Relaxed structures from a DFT study of the etch step (*N)SiF3 + HF(g) + HF(g) → *NH + HF(g) + SiF4(g) (HF breaking the last Si-N back bond, with a second HF as the proton's relay; once the site has reacted with 2 HF) on amorphous Si3N4 with 4.3 NH2 and 4.3 NH per nm²

They can include metastable forms and reference structures, such as a clean host or a free molecule. Learned potentials proposed many of the starting structures, and made any amorphous part.

A slab (F2H27N45Si31), relaxed in r2SCAN+rVV10 with the first 39 atoms held:
105
Lattice="10.7284 0 0 0.5929 10.8538 0 0 0 22.5" pbc="T T F"
H 2.188 4.547 6
H 5.754 2.33 6.18
H 10.494 4.261 6.169
H 3.997 7.335 6.398
H 6.981 8.052 6.418
H 3.483 2.948 6.589
H 6.258 10.457 6.727
H 5.228 4.859 6.786
Si 1.007 4.577 6.898
H 1.956 8.568 7.009
H 10.335 1.802 7.179
N 3.734 6.919 7.282
Si 5.192 1.868 7.478
N 3.711 2.662 7.536
N 8.811 6.255 7.483
H 2.967 10.382 7.474
N 5.474 0.144 7.553
H 8.732 0.884 7.606
H 11.187 8.916 7.608
N 0.959 6.191 7.706
Si 7.428 7.49 7.714
N 8.138 0.096 7.828
Si 4.791 5.75 7.882
Si 2.231 7.385 7.867
N 10.335 8.554 8.019
N 1.193 3.546 8.275
Si 10.277 6.88 8.401
N 3.258 10.443 8.433
Si 10.619 2.415 8.501
N 6.178 6.616 8.522
Si 6.697 0.455 8.707
N 6.376 2.136 8.839
Si 2.889 3.427 8.774
Si 9.291 9.658 8.783
Si 8.696 4.95 8.914
N 7.897 8.588 8.904
N 9.094 3.269 8.985
N 3.942 4.813 9.137
N 2.371 7.853 9.543
Si 2.255 0.785 9.639
N 0.539 1.158 9.59
Si 3.5 9.253 9.627
Si 7.461 3.051 9.837
N 9.807 5.97 9.783
N 7.271 4.752 9.861
N 3.064 2.265 10
N 4.999 8.621 9.999
Si 6.662 8.907 10.054
Si 6.444 6.206 10.209
N 9.667 10.439 10.303
N 7.119 10.528 10.347
Si 3.942 5.086 10.832
N 3.444 10.548 10.827
Si 10.489 0.305 10.898
Si 2.002 7.059 11.133
N 7.116 7.558 11.076
N 5.034 6.282 11.244
N 2.328 5.321 11.343
Si 10.085 5.766 11.427
N 7.674 2.59 11.488
Si 8.443 10.304 11.512
Si 3.711 2.439 11.582
N 4.696 3.783 11.58
Si 4.714 7.93 11.608
N 0.991 9.807 11.725
N 10.546 4.12 11.786
N 0.414 7.09 11.764
N 4.797 1.257 12.161
N 10.175 1.412 12.169
N 3.062 8.023 12.151
Si 4.511 10.657 12.206
Si 9.314 2.886 12.258
Si 1.446 4.17 12.422
N 9.005 8.864 12.419
H 5.114 4.027 12.474
N 8.751 5.996 12.489
Si 7.963 7.502 12.546
Si 10.695 8.611 12.466
N 5.406 9.232 12.513
Si 6.466 1.774 12.568
N 2.331 2.657 12.638
N 7.359 0.355 12.859
Si 2.213 9.43 12.886
H 10.075 0.921 13.051
H 8.9 5.532 13.374
N 3.232 10.732 13.438
H 5.728 9.064 13.46
H 7.62 0.03 13.775
Si 2.224 1.478 13.892
N 8.966 3.114 13.939
N 0.942 8.819 13.913
N 6.138 2.71 13.982
N 7.11 7.557 14.049
N 1.318 4.732 14.051
H 8.294 3.835 14.157
H 0.875 5.632 14.185
H 5.257 2.477 14.424
H 6.671 6.721 14.405
H 9.803 3.257 14.496
H 2.16 4.692 14.61
H 1.082 8.119 14.627
F 0.834 1.516 14.655
H 6.875 2.722 14.67
H 7.51 8.1 14.799
F 3.266 1.922 15.026

A slab (F2H27N45Si31), relaxed in r2SCAN+rVV10 with the first 39 atoms held:
105
Lattice="10.7284 0 0 0.5929 10.8538 0 0 0 22.5" pbc="T T F"
H 2.188 4.547 6
H 5.754 2.33 6.18
H 10.494 4.261 6.169
H 3.997 7.335 6.398
H 6.981 8.052 6.418
H 3.483 2.948 6.589
H 6.258 10.457 6.727
H 5.228 4.859 6.786
Si 1.007 4.577 6.898
H 1.956 8.568 7.009
H 10.335 1.802 7.179
N 3.734 6.919 7.282
Si 5.192 1.868 7.478
N 3.711 2.662 7.536
N 8.811 6.255 7.483
H 2.967 10.382 7.474
N 5.474 0.144 7.553
H 8.732 0.884 7.606
H 11.187 8.916 7.608
N 0.959 6.191 7.706
Si 7.428 7.49 7.714
N 8.138 0.096 7.828
Si 4.791 5.75 7.882
Si 2.231 7.385 7.867
N 10.335 8.554 8.019
N 1.193 3.546 8.275
Si 10.277 6.88 8.401
N 3.258 10.443 8.433
Si 10.619 2.415 8.501
N 6.178 6.616 8.522
Si 6.697 0.455 8.707
N 6.376 2.136 8.839
Si 2.889 3.427 8.774
Si 9.291 9.658 8.783
Si 8.696 4.95 8.914
N 7.897 8.588 8.904
N 9.094 3.269 8.985
N 3.942 4.813 9.137
N 2.371 7.853 9.543
Si 2.256 0.785 9.636
N 0.539 1.149 9.576
Si 3.499 9.254 9.627
Si 7.469 3.048 9.832
N 9.81 5.967 9.785
N 7.273 4.751 9.868
N 3.06 2.264 10.002
N 4.998 8.624 9.995
Si 6.662 8.91 10.053
Si 6.442 6.205 10.21
N 9.663 10.441 10.303
N 7.117 10.531 10.347
Si 3.936 5.09 10.83
N 3.445 10.551 10.827
Si 10.496 0.291 10.884
Si 1.995 7.066 11.134
N 7.102 7.565 11.08
N 5.03 6.283 11.245
N 2.323 5.326 11.347
Si 10.074 5.772 11.439
N 7.704 2.562 11.472
Si 8.443 10.328 11.516
Si 3.707 2.441 11.585
N 4.691 3.781 11.556
Si 4.716 7.935 11.603
N 0.991 9.795 11.716
N 10.539 4.124 11.798
N 0.405 7.098 11.76
N 10.197 1.398 12.149
N 4.794 1.263 12.192
N 3.062 8.026 12.152
Si 4.507 10.659 12.211
Si 9.344 2.873 12.254
Si 1.444 4.178 12.427
N 8.988 8.874 12.424
Si 6.467 1.802 12.548
H 5.126 3.994 12.452
N 8.767 6.022 12.513
Si 7.951 7.504 12.549
Si 10.683 8.615 12.469
N 5.406 9.238 12.514
N 2.331 2.668 12.647
N 7.406 0.413 12.882
Si 2.209 9.43 12.885
H 10.156 0.921 13.042
H 8.656 5.348 13.263
N 3.226 10.734 13.437
H 5.734 9.055 13.458
H 7.917 10.724 13.729
Si 2.236 1.484 13.899
N 6.175 2.856 13.866
N 9.057 3.255 13.924
N 0.934 8.828 13.912
N 7.058 7.577 14.04
N 1.29 4.743 14.053
H 0.824 5.633 14.175
H 6.917 3.412 14.262
H 6.532 6.749 14.292
H 9.927 3.565 14.355
H 8.684 2.502 14.49
H 5.426 2.644 14.509
H 2.121 4.72 14.629
H 1.067 8.137 14.636
F 0.851 1.517 14.671
H 7.605 7.868 14.839
F 3.29 1.921 15.023

A slab (F3H28N45Si31), relaxed in r2SCAN+rVV10 with the first 39 atoms held:
107
Lattice="10.7284 0 0 0.5929 10.8538 0 0 0 22.5" pbc="T T F"
H 2.188 4.547 6
H 5.754 2.33 6.18
H 10.494 4.261 6.169
H 3.997 7.335 6.398
H 6.981 8.052 6.418
H 3.483 2.948 6.589
H 6.258 10.457 6.727
H 5.228 4.859 6.786
Si 1.007 4.577 6.898
H 1.956 8.568 7.009
H 10.335 1.802 7.179
N 3.734 6.919 7.282
Si 5.192 1.868 7.478
N 3.711 2.662 7.536
N 8.811 6.255 7.483
H 2.967 10.382 7.474
N 5.474 0.144 7.553
H 8.732 0.884 7.606
H 11.187 8.916 7.608
N 0.959 6.191 7.706
Si 7.428 7.49 7.714
N 8.138 0.096 7.828
Si 4.791 5.75 7.882
Si 2.231 7.385 7.867
N 10.335 8.554 8.019
N 1.193 3.546 8.275
Si 10.277 6.88 8.401
N 3.258 10.443 8.433
Si 10.619 2.415 8.501
N 6.178 6.616 8.522
Si 6.697 0.455 8.707
N 6.376 2.136 8.839
Si 2.889 3.427 8.774
Si 9.291 9.658 8.783
Si 8.696 4.95 8.914
N 7.897 8.588 8.904
N 9.094 3.269 8.985
N 3.942 4.813 9.137
N 2.371 7.853 9.543
Si 2.249 0.786 9.647
N 0.533 1.132 9.572
Si 3.493 9.258 9.632
Si 7.468 3.045 9.835
N 9.796 5.974 9.78
N 7.279 4.748 9.875
N 3.048 2.266 10.016
N 4.994 8.624 9.977
Si 6.66 8.917 10.055
Si 6.449 6.201 10.205
N 9.666 10.431 10.316
N 7.118 10.539 10.347
Si 3.944 5.078 10.824
Si 10.498 0.279 10.901
N 3.419 10.548 10.863
Si 1.98 7.052 11.09
N 7.103 7.564 11.074
N 5.042 6.268 11.24
N 2.312 5.338 11.289
Si 10.039 5.79 11.433
N 7.699 2.545 11.474
N 4.72 3.763 11.529
Si 8.439 10.337 11.529
Si 3.681 2.453 11.614
Si 4.723 7.918 11.577
N 0.39 7.106 11.722
N 10.495 4.148 11.785
N 0.996 9.786 11.753
N 3.068 7.958 12.121
N 10.158 1.382 12.156
Si 4.489 10.642 12.243
N 4.742 1.263 12.253
Si 9.334 2.864 12.255
H 5.142 3.996 12.426
Si 1.403 4.261 12.376
N 8.976 8.881 12.441
N 8.765 6.052 12.54
Si 10.663 8.603 12.471
N 5.429 9.226 12.467
Si 6.439 1.796 12.557
N 2.306 2.807 12.595
Si 7.928 7.521 12.558
N 7.352 0.397 12.889
Si 2.21 9.29 12.872
H 10.622 1.137 13.021
H 8.616 5.349 13.255
H 5.757 9.033 13.411
N 3.28 10.467 13.538
H 2.389 2.617 13.585
H 7.935 10.741 13.758
N 6.183 2.873 13.867
N 9.073 3.249 13.933
N 0.934 8.73 13.919
N 1.241 4.849 14.003
N 7.02 7.587 14.042
H 0.634 5.65 14.117
H 6.959 3.398 14.244
H 9.93 3.61 14.348
H 6.461 6.771 14.26
H 8.746 2.479 14.505
H 2.096 5.02 14.516
H 5.487 2.629 14.555
H 1.06 7.975 14.579
H 7.58 7.816 14.853
Si 2.412 0.316 15.014
F 1.027 1.075 15.115
F 3.507 1.426 15.31
F 3.042 10.175 16.234

A slab (F3H28N45Si31), relaxed in r2SCAN+rVV10 with the first 39 atoms held:
107
Lattice="10.7284 0 0 0.5929 10.8538 0 0 0 22.5" pbc="T T F"
H 2.188 4.547 6
H 5.754 2.33 6.18
H 10.494 4.261 6.169
H 3.997 7.335 6.398
H 6.981 8.052 6.418
H 3.483 2.948 6.589
H 6.258 10.457 6.727
H 5.228 4.859 6.786
Si 1.007 4.577 6.898
H 1.956 8.568 7.009
H 10.335 1.802 7.179
N 3.734 6.919 7.282
Si 5.192 1.868 7.478
N 3.711 2.662 7.536
N 8.811 6.255 7.483
H 2.967 10.382 7.474
N 5.474 0.144 7.553
H 8.732 0.884 7.606
H 11.187 8.916 7.608
N 0.959 6.191 7.706
Si 7.428 7.49 7.714
N 8.138 0.096 7.828
Si 4.791 5.75 7.882
Si 2.231 7.385 7.867
N 10.335 8.554 8.019
N 1.193 3.546 8.275
Si 10.277 6.88 8.401
N 3.258 10.443 8.433
Si 10.619 2.415 8.501
N 6.178 6.616 8.522
Si 6.697 0.455 8.707
N 6.376 2.136 8.839
Si 2.889 3.427 8.774
Si 9.291 9.658 8.783
Si 8.696 4.95 8.914
N 7.897 8.588 8.904
N 9.094 3.269 8.985
N 3.942 4.813 9.137
N 2.371 7.853 9.543
Si 2.263 0.789 9.637
N 0.541 1.149 9.588
Si 3.487 9.259 9.635
Si 7.472 3.044 9.831
N 9.794 5.979 9.783
N 7.273 4.745 9.868
N 3.094 2.244 9.986
N 4.988 8.63 9.983
Si 6.655 8.912 10.05
Si 6.443 6.199 10.206
N 9.664 10.443 10.316
N 7.113 10.533 10.343
Si 3.916 5.094 10.827
Si 10.502 0.284 10.9
N 3.411 10.552 10.863
Si 1.966 7.071 11.097
N 7.096 7.563 11.071
N 5.032 6.273 11.233
N 2.287 5.362 11.272
Si 10.032 5.791 11.438
N 7.699 2.555 11.473
Si 8.428 10.336 11.518
Si 3.639 2.441 11.622
N 4.608 3.793 11.621
Si 4.714 7.921 11.583
N 11.108 7.109 11.745
N 10.497 4.152 11.785
N 0.982 9.787 11.751
N 3.057 7.978 12.128
N 4.75 1.265 12.226
N 10.231 1.415 12.168
Si 4.494 10.647 12.238
Si 9.34 2.886 12.258
Si 1.416 4.274 12.382
N 8.961 8.885 12.437
H 1.493 2.034 12.546
N 2.217 2.757 12.548
H 5.073 4.009 12.498
N 8.736 6.039 12.521
Si 10.651 8.609 12.48
N 5.425 9.227 12.477
Si 6.438 1.809 12.551
Si 7.918 7.517 12.556
N 7.389 0.424 12.883
Si 2.203 9.32 12.884
H 10.188 0.939 13.062
H 8.659 5.379 13.286
H 5.728 9.029 13.429
N 3.273 10.514 13.523
H 7.882 10.724 13.722
N 6.175 2.876 13.862
N 9.071 3.26 13.931
N 0.916 8.772 13.925
N 1.312 4.9 13.992
N 7.022 7.586 14.046
H 1.107 5.884 14.094
H 6.94 3.412 14.244
H 9.918 3.648 14.344
H 6.483 6.764 14.289
H 8.734 2.51 14.522
H 5.45 2.654 14.529
H 2.071 4.639 14.606
H 1.017 8.085 14.658
H 7.571 7.861 14.85
Si 2.436 0.446 14.973
F 1.078 1.247 15.061
F 3.605 1.465 15.28
F 2.993 10.31 16.203

A slab (F3H28N45Si31), relaxed in r2SCAN+rVV10 with the first 39 atoms held:
107
Lattice="10.7284 0 0 0.5929 10.8538 0 0 0 22.5" pbc="T T F"
H 2.188 4.547 6
H 5.754 2.33 6.18
H 10.494 4.261 6.169
H 3.997 7.335 6.398
H 6.981 8.052 6.418
H 3.483 2.948 6.589
H 6.258 10.457 6.727
H 5.228 4.859 6.786
Si 1.007 4.577 6.898
H 1.956 8.568 7.009
H 10.335 1.802 7.179
N 3.734 6.919 7.282
Si 5.192 1.868 7.478
N 3.711 2.662 7.536
N 8.811 6.255 7.483
H 2.967 10.382 7.474
N 5.474 0.144 7.553
H 8.732 0.884 7.606
H 11.187 8.916 7.608
N 0.959 6.191 7.706
Si 7.428 7.49 7.714
N 8.138 0.096 7.828
Si 4.791 5.75 7.882
Si 2.231 7.385 7.867
N 10.335 8.554 8.019
N 1.193 3.546 8.275
Si 10.277 6.88 8.401
N 3.258 10.443 8.433
Si 10.619 2.415 8.501
N 6.178 6.616 8.522
Si 6.697 0.455 8.707
N 6.376 2.136 8.839
Si 2.889 3.427 8.774
Si 9.291 9.658 8.783
Si 8.696 4.95 8.914
N 7.897 8.588 8.904
N 9.094 3.269 8.985
N 3.942 4.813 9.137
N 2.371 7.853 9.543
Si 2.263 0.789 9.637
N 0.541 1.149 9.588
Si 3.486 9.26 9.636
Si 7.471 3.044 9.831
N 9.794 5.979 9.782
N 7.272 4.745 9.868
N 3.095 2.243 9.985
N 4.988 8.631 9.986
Si 6.655 8.911 10.05
Si 6.443 6.199 10.206
N 9.664 10.442 10.316
N 7.112 10.533 10.343
Si 3.915 5.095 10.827
Si 10.502 0.283 10.899
N 3.41 10.553 10.863
Si 1.965 7.071 11.098
N 7.096 7.564 11.071
N 5.031 6.273 11.233
N 2.286 5.362 11.271
Si 10.031 5.79 11.437
N 7.699 2.556 11.473
Si 8.428 10.336 11.518
Si 3.638 2.441 11.622
N 4.605 3.794 11.623
Si 4.715 7.921 11.585
N 11.107 7.108 11.746
N 10.497 4.152 11.784
N 0.982 9.786 11.751
N 3.056 7.978 12.129
N 4.749 1.265 12.227
N 10.231 1.414 12.167
Si 4.492 10.648 12.24
Si 9.339 2.886 12.257
Si 1.417 4.274 12.381
N 8.96 8.885 12.438
H 1.487 2.032 12.533
N 2.214 2.753 12.544
H 5.073 4.009 12.499
N 8.73 6.034 12.516
Si 10.649 8.609 12.481
N 5.424 9.227 12.482
Si 6.438 1.809 12.55
Si 7.918 7.516 12.557
N 7.39 0.425 12.883
Si 2.202 9.319 12.884
H 10.184 0.937 13.061
H 8.664 5.382 13.288
H 5.708 9.026 13.438
N 3.27 10.514 13.525
H 7.887 10.725 13.722
N 6.174 2.876 13.862
N 9.071 3.261 13.931
N 0.914 8.776 13.926
N 1.322 4.895 13.993
H 1.15 5.885 14.104
N 7.031 7.577 14.051
H 6.942 3.407 14.247
H 9.917 3.655 14.341
H 6.559 6.724 14.327
H 8.742 2.51 14.524
H 5.451 2.652 14.529
H 2.068 4.602 14.609
H 1.013 8.093 14.663
H 7.559 7.925 14.839
Si 2.422 0.452 14.97
F 1.068 1.26 15.044
F 3.594 1.466 15.287
F 2.962 10.318 16.201

A slab (F3H28N45Si31), relaxed in r2SCAN+rVV10 with the first 39 atoms held:
107
Lattice="10.7284 0 0 0.5929 10.8538 0 0 0 27.5" pbc="T T F"
H 2.188 4.547 6
H 5.754 2.33 6.18
H 10.494 4.261 6.169
H 3.997 7.335 6.398
H 6.981 8.052 6.417
H 3.483 2.948 6.589
H 6.258 10.457 6.727
H 5.228 4.859 6.786
Si 1.007 4.577 6.898
H 1.956 8.568 7.009
H 10.335 1.802 7.178
N 3.734 6.919 7.282
Si 5.192 1.868 7.478
N 3.711 2.662 7.536
N 8.811 6.255 7.483
H 2.967 10.382 7.474
N 5.474 0.144 7.553
H 8.732 0.884 7.605
H 11.187 8.916 7.608
N 0.959 6.191 7.706
Si 7.428 7.49 7.714
N 8.138 0.096 7.828
Si 4.791 5.75 7.882
Si 2.231 7.385 7.867
N 10.335 8.554 8.019
N 1.193 3.546 8.275
Si 10.277 6.88 8.401
N 3.258 10.443 8.433
Si 10.619 2.415 8.501
N 6.178 6.616 8.522
Si 6.697 0.455 8.707
N 6.376 2.136 8.839
Si 2.889 3.427 8.774
Si 9.291 9.658 8.783
Si 8.696 4.95 8.914
N 7.897 8.588 8.904
N 9.094 3.269 8.985
N 3.942 4.813 9.137
N 2.371 7.853 9.543
Si 2.263 0.788 9.637
N 0.541 1.149 9.588
Si 3.487 9.259 9.635
Si 7.471 3.044 9.831
N 9.794 5.979 9.783
N 7.273 4.745 9.868
N 3.094 2.243 9.985
N 4.988 8.63 9.983
Si 6.655 8.912 10.05
Si 6.443 6.199 10.206
N 9.664 10.442 10.316
N 7.113 10.534 10.343
Si 3.916 5.094 10.827
Si 10.502 0.284 10.899
N 3.411 10.552 10.863
Si 1.966 7.071 11.097
N 7.097 7.564 11.071
N 5.032 6.273 11.234
N 2.287 5.361 11.272
Si 10.032 5.791 11.438
N 7.699 2.555 11.473
Si 8.428 10.336 11.519
Si 3.638 2.441 11.622
N 4.608 3.793 11.621
Si 4.715 7.921 11.583
N 11.108 7.109 11.746
N 10.497 4.152 11.785
N 0.982 9.786 11.751
N 3.057 7.978 12.128
N 4.75 1.265 12.227
N 10.23 1.415 12.167
Si 4.494 10.648 12.238
Si 9.339 2.885 12.257
Si 1.415 4.274 12.382
N 8.961 8.885 12.438
H 1.493 2.033 12.544
N 2.217 2.756 12.547
H 5.073 4.009 12.499
N 8.735 6.038 12.521
Si 10.651 8.609 12.48
N 5.425 9.227 12.477
Si 6.438 1.809 12.55
Si 7.918 7.517 12.557
N 7.389 0.424 12.883
Si 2.203 9.32 12.883
H 10.188 0.939 13.062
H 8.661 5.38 13.287
H 5.729 9.03 13.429
N 3.272 10.514 13.523
H 7.886 10.726 13.724
N 6.175 2.876 13.862
N 9.072 3.26 13.931
N 0.916 8.774 13.925
N 1.312 4.897 13.993
N 7.024 7.586 14.047
H 1.107 5.881 14.099
H 6.94 3.413 14.244
H 9.921 3.644 14.343
H 6.493 6.759 14.291
H 8.733 2.51 14.522
H 5.452 2.653 14.53
H 2.07 4.633 14.607
H 1.017 8.087 14.659
H 7.573 7.865 14.849
Si 2.433 0.437 14.976
F 1.074 1.237 15.066
F 3.6 1.458 15.29
F 2.992 10.293 16.199

A slab (F5H30N45Si31), relaxed in r2SCAN+rVV10 with the first 39 atoms held:
111
Lattice="10.7284 0 0 0.5929 10.8538 0 0 0 27.5" pbc="T T F"
H 2.188 4.547 6
H 5.754 2.33 6.18
H 10.494 4.261 6.169
H 3.997 7.335 6.398
H 6.981 8.052 6.417
H 3.483 2.948 6.589
H 6.258 10.457 6.727
H 5.228 4.859 6.786
Si 1.007 4.577 6.898
H 1.956 8.568 7.009
H 10.335 1.802 7.178
N 3.734 6.919 7.282
Si 5.192 1.868 7.478
N 3.711 2.662 7.536
N 8.811 6.255 7.483
H 2.967 10.382 7.474
N 5.474 0.144 7.553
H 8.732 0.884 7.605
H 11.187 8.916 7.608
N 0.959 6.191 7.706
Si 7.428 7.49 7.714
N 8.138 0.096 7.828
Si 4.791 5.75 7.882
Si 2.231 7.385 7.867
N 10.335 8.554 8.019
N 1.193 3.546 8.275
Si 10.277 6.88 8.401
N 3.258 10.443 8.433
Si 10.619 2.415 8.501
N 6.178 6.616 8.522
Si 6.697 0.455 8.707
N 6.376 2.136 8.839
Si 2.889 3.427 8.774
Si 9.291 9.658 8.783
Si 8.696 4.95 8.914
N 7.897 8.588 8.904
N 9.094 3.269 8.985
N 3.942 4.813 9.137
N 2.371 7.853 9.543
Si 2.26 0.79 9.635
N 0.539 1.15 9.59
Si 3.483 9.26 9.636
Si 7.472 3.043 9.833
N 9.792 5.98 9.785
N 7.274 4.746 9.872
N 3.092 2.243 9.984
N 4.989 8.639 10.001
Si 6.657 8.91 10.044
Si 6.437 6.195 10.205
N 9.661 10.447 10.318
N 7.11 10.529 10.345
Si 3.911 5.091 10.829
Si 10.5 0.287 10.904
N 3.406 10.553 10.858
Si 1.963 7.069 11.096
N 7.096 7.559 11.064
N 5.028 6.273 11.233
N 2.282 5.36 11.27
Si 10.036 5.795 11.443
N 7.702 2.556 11.472
Si 8.426 10.344 11.526
Si 3.638 2.437 11.622
N 4.603 3.792 11.623
Si 4.698 7.916 11.587
N 11.107 7.115 11.741
N 10.494 4.153 11.784
N 0.981 9.793 11.761
N 3.048 7.98 12.12
N 4.755 1.258 12.209
N 10.232 1.417 12.175
Si 4.506 10.64 12.214
Si 9.338 2.886 12.258
Si 1.414 4.27 12.385
N 8.96 8.881 12.428
N 2.216 2.751 12.548
H 5.066 3.998 12.505
Si 7.917 7.523 12.539
Si 10.652 8.611 12.487
N 5.424 9.198 12.512
Si 6.442 1.805 12.552
H 1.497 2.023 12.558
N 8.765 6.065 12.557
N 7.39 0.424 12.892
Si 2.204 9.32 12.889
H 10.155 0.929 13.062
H 8.591 5.333 13.236
H 5.459 9.111 13.523
N 3.292 10.511 13.511
H 7.791 10.717 13.716
N 6.162 2.891 13.846
N 9.062 3.275 13.927
N 0.923 8.765 13.93
N 1.317 4.889 13.995
H 1.15 5.88 14.105
H 6.132 7.083 14.101
N 7.051 7.519 14.097
H 6.934 3.417 14.227
H 9.906 3.669 14.34
H 8.715 2.535 14.524
H 5.481 2.622 14.542
H 2.07 4.604 14.607
H 1.035 8.064 14.648
H 7.604 6.993 14.769
H 6.806 8.825 14.768
Si 2.578 0.389 14.998
F 4.165 7.787 15.237
F 6.528 9.721 15.167
F 1.188 1.072 15.278
F 3.693 1.471 15.252
H 4.105 8.597 15.698
F 3.348 10.178 16.176

A slab (F5H30N45Si31), relaxed in r2SCAN+rVV10 with the first 39 atoms held:
111
Lattice="10.7284 0 0 0.5929 10.8538 0 0 0 27.5" pbc="T T F"
H 2.188 4.547 6
H 5.754 2.33 6.18
H 10.494 4.261 6.169
H 3.997 7.335 6.398
H 6.981 8.052 6.417
H 3.483 2.948 6.589
H 6.258 10.457 6.727
H 5.228 4.859 6.786
Si 1.007 4.577 6.898
H 1.956 8.568 7.009
H 10.335 1.802 7.178
N 3.734 6.919 7.282
Si 5.192 1.868 7.478
N 3.711 2.662 7.536
N 8.811 6.255 7.483
H 2.967 10.382 7.474
N 5.474 0.144 7.553
H 8.732 0.884 7.605
H 11.187 8.916 7.608
N 0.959 6.191 7.706
Si 7.428 7.49 7.714
N 8.138 0.096 7.828
Si 4.791 5.75 7.882
Si 2.231 7.385 7.867
N 10.335 8.554 8.019
N 1.193 3.546 8.275
Si 10.277 6.88 8.401
N 3.258 10.443 8.433
Si 10.619 2.415 8.501
N 6.178 6.616 8.522
Si 6.697 0.455 8.707
N 6.376 2.136 8.839
Si 2.889 3.427 8.774
Si 9.291 9.658 8.783
Si 8.696 4.95 8.914
N 7.897 8.588 8.904
N 9.094 3.269 8.985
N 3.942 4.813 9.137
N 2.371 7.853 9.543
Si 2.254 0.793 9.637
N 0.538 1.155 9.588
Si 3.474 9.261 9.647
Si 7.465 3.048 9.846
N 9.787 5.989 9.78
N 7.274 4.757 9.87
N 3.091 2.246 9.985
N 4.985 8.651 9.993
Si 6.643 8.927 10.015
Si 6.431 6.204 10.215
N 7.111 10.534 10.346
N 9.673 10.451 10.292
Si 3.934 5.066 10.829
Si 10.499 0.297 10.904
N 3.381 10.554 10.869
Si 2.015 7.055 11.109
N 6.982 7.629 11.139
N 5.022 6.261 11.229
N 2.319 5.341 11.308
Si 10.042 5.77 11.424
N 7.688 2.559 11.487
Si 8.45 10.316 11.492
Si 3.667 2.442 11.61
N 4.689 3.761 11.566
Si 4.798 7.921 11.601
N 0.416 7.071 11.74
N 0.973 9.776 11.735
N 10.503 4.141 11.774
N 3.095 8.005 12.119
N 4.738 1.24 12.223
N 10.177 1.391 12.173
Si 9.339 2.88 12.267
Si 4.413 10.67 12.274
Si 1.412 4.264 12.406
Si 10.661 8.572 12.41
N 8.993 8.85 12.351
Si 6.432 1.77 12.548
H 5.091 3.989 12.473
N 8.704 6.01 12.459
N 2.301 2.811 12.577
Si 7.942 7.51 12.578
N 5.31 9.232 12.669
H 6.287 9.477 12.787
N 7.262 0.29 12.858
Si 2.198 9.328 12.863
H 1.765 2.07 13.013
H 10.201 0.943 13.089
H 8.662 5.389 13.261
N 3.165 10.584 13.517
H 7.763 0.145 13.728
N 6.208 2.808 13.881
N 9.086 3.263 13.938
N 0.89 8.748 13.911
N 1.215 4.832 14.019
N 7.235 7.56 14.118
H 4.873 8.736 14.123
H 6.97 3.382 14.215
H 0.723 5.695 14.196
H 9.946 3.644 14.334
H 6.535 6.899 14.421
H 8.774 2.514 14.545
H 10.953 9.964 14.517
H 5.566 2.532 14.609
H 1.041 8.007 14.584
H 7.128 8.42 14.633
H 1.992 4.727 14.657
F 10.475 10.832 14.737
F 4.559 8.429 15.001
Si 2.68 0.228 15.12
F 1.956 1.614 15.336
F 4.188 0.498 15.506
F 2.61 10.1 16.145

A slab (F5H30N45Si31), relaxed in r2SCAN+rVV10 with the first 39 atoms held:
111
Lattice="10.7284 0 0 0.5929 10.8538 0 0 0 27.5" pbc="T T F"
H 2.188 4.547 6
H 5.754 2.33 6.18
H 10.494 4.261 6.169
H 3.997 7.335 6.398
H 6.981 8.052 6.417
H 3.483 2.948 6.589
H 6.258 10.457 6.727
H 5.228 4.859 6.786
Si 1.007 4.577 6.898
H 1.956 8.568 7.009
H 10.335 1.802 7.178
N 3.734 6.919 7.282
Si 5.192 1.868 7.478
N 3.711 2.662 7.536
N 8.811 6.255 7.483
H 2.967 10.382 7.474
N 5.474 0.144 7.553
H 8.732 0.884 7.605
H 11.187 8.916 7.608
N 0.959 6.191 7.706
Si 7.428 7.49 7.714
N 8.138 0.096 7.828
Si 4.791 5.75 7.882
Si 2.231 7.385 7.867
N 10.335 8.554 8.019
N 1.193 3.546 8.275
Si 10.277 6.88 8.401
N 3.258 10.443 8.433
Si 10.619 2.415 8.501
N 6.178 6.616 8.522
Si 6.697 0.455 8.707
N 6.376 2.136 8.839
Si 2.889 3.427 8.774
Si 9.291 9.658 8.783
Si 8.696 4.95 8.914
N 7.897 8.588 8.904
N 9.094 3.269 8.985
N 3.942 4.813 9.137
N 2.371 7.853 9.543
Si 2.26 0.789 9.634
N 0.54 1.149 9.586
Si 3.486 9.259 9.64
Si 7.47 3.046 9.83
N 9.794 5.98 9.784
N 7.27 4.746 9.863
N 3.092 2.243 9.984
N 4.989 8.643 10.012
Si 6.658 8.907 10.047
Si 6.441 6.2 10.208
N 9.658 10.447 10.314
N 7.107 10.531 10.344
Si 3.911 5.095 10.827
Si 10.496 0.286 10.894
N 3.402 10.555 10.866
Si 1.963 7.072 11.1
N 7.089 7.566 11.071
N 5.027 6.27 11.226
N 2.28 5.363 11.267
Si 10.022 5.795 11.441
N 7.696 2.563 11.473
Si 8.422 10.337 11.519
Si 3.633 2.44 11.621
N 4.592 3.796 11.633
Si 4.729 7.913 11.606
N 0.973 9.788 11.75
N 10.493 4.158 11.793
N 11.103 7.11 11.755
N 3.057 7.978 12.134
N 4.747 1.266 12.225
N 10.231 1.421 12.16
Si 4.5 10.647 12.228
Si 9.333 2.89 12.256
Si 1.414 4.274 12.379
N 8.946 8.883 12.425
H 1.451 2.038 12.455
N 2.196 2.739 12.537
H 5.067 4.012 12.505
N 8.711 6.027 12.51
Si 10.635 8.613 12.482
N 5.419 9.221 12.525
Si 6.44 1.81 12.552
Si 7.899 7.511 12.572
N 7.397 0.431 12.882
Si 2.194 9.317 12.876
H 10.158 0.936 13.049
H 8.689 5.389 13.297
H 5.528 9.065 13.52
N 3.265 10.518 13.522
H 7.857 10.736 13.72
N 6.171 2.884 13.858
N 9.069 3.25 13.935
N 0.909 8.781 13.926
N 1.341 4.899 13.992
N 7.02 7.467 14.047
H 1.192 5.895 14.085
H 6.944 3.413 14.235
H 9.919 3.629 14.349
H 8.731 2.493 14.517
H 5.475 2.634 14.544
H 6.989 6.592 14.547
H 2.105 4.614 14.591
H 1.001 8.084 14.651
H 7.039 8.248 14.686
Si 2.368 0.537 14.892
F 0.97 1.253 14.995
F 3.492 1.584 15.251
F 6.403 10.203 15.336
H 6.016 10.219 16.201
F 2.951 10.443 16.205
H 4.237 10.258 17.147
F 5.109 10.179 17.505
